Relaxed point defects in SiCo3Mn2 (P-3m1)

Each is one defect in a periodic cell, named by the atoms that it adds and removes. Nearby atoms may have rearranged, and its site needn't be the most stable one. Unless it was free, the lattice is the bulk crystal's, which may come from another functional.

One Co vacancy (Co35Mn24Si12, net moment 105.2 μB), relaxed in r2SCAN:
71
Lattice="7.9328 0 -4.8757 -3.9664 6.87 -4.8757 3.9664 6.87 4.8757" pbc="T T T"
Co 5.958 3.426 -7.296
Co 3.968 6.84 -7.288
Mn 1.984 5.727 -6.49
Mn 5.95 5.733 -6.49
Mn 3.966 9.16 -6.509
Co 3.973 4.561 -5.674
Co 1.99 8.018 -5.691
Co 5.944 8.019 -5.691
Si 7.936 0.02 -4.861
Si 1.985 3.428 -4.864
Si 5.965 3.422 -4.861
Si 0.005 6.876 -4.884
Si 3.969 6.861 -4.873
Si 5.956 10.312 -4.873
Co 3.977 2.282 -4.072
Co -1.982 5.739 -4.072
Co 1.978 5.724 -4.077
Co 5.953 5.711 -4.075
Co -0.014 9.164 -4.075
Co 3.966 9.16 -4.08
Co 7.936 9.156 -4.077
Co 5.96 12.605 -4.075
Mn 6.077 1.217 -3.317
Mn 7.931 4.433 -3.317
Mn -0.006 4.576 -3.263
Mn 3.954 4.578 -3.262
Mn 1.976 8.02 -3.275
Mn 5.949 8.007 -3.275
Mn -2.109 8.09 -3.317
Mn 7.941 11.441 -3.262
Mn 3.974 11.454 -3.275
Co 3.996 0.013 -2.461
Co 7.929 6.838 -2.461
Co -0.026 6.89 -2.461
Co 1.972 3.432 -2.42
Co 5.922 3.448 -2.413
Co 3.961 6.871 -2.437
Co -1.958 10.322 -2.413
Co 1.986 10.309 -2.437
Co 5.952 10.3 -2.437
Mn 3.973 2.286 -1.615
Mn 1.97 5.739 -1.615
Mn 5.951 5.723 -1.615
Mn 9.909 5.721 -1.615
Mn 7.928 9.142 -1.615
Mn -0.002 9.16 -1.615
Mn 3.966 9.16 -1.604
Mn 2.002 12.6 -1.615
Mn 0 2.29 -1.421
Co 2.015 1.132 -0.82
Co -0.005 4.614 -0.82
Co 3.947 4.584 -0.798
Co 7.932 4.573 -0.815
Co 1.98 8.02 -0.802
Co 5.947 8.01 -0.802
Co 9.889 7.994 -0.82
Co 0.013 11.465 -0.798
Co 3.972 11.45 -0.802
Si 1.964 3.428 0.015
Si 5.94 3.437 0.003
Si -0.007 6.871 -0.008
Si 3.96 6.872 0.012
Si 7.936 6.863 -0.008
Si 1.988 10.31 0.012
Co 1.971 5.719 0.803
Co 5.951 5.73 0.799
Co 3.966 9.16 0.824
Mn 3.971 4.592 1.614
Mn 1.989 8.012 1.613
Mn 5.949 8.022 1.613
Co 3.97 6.882 2.455
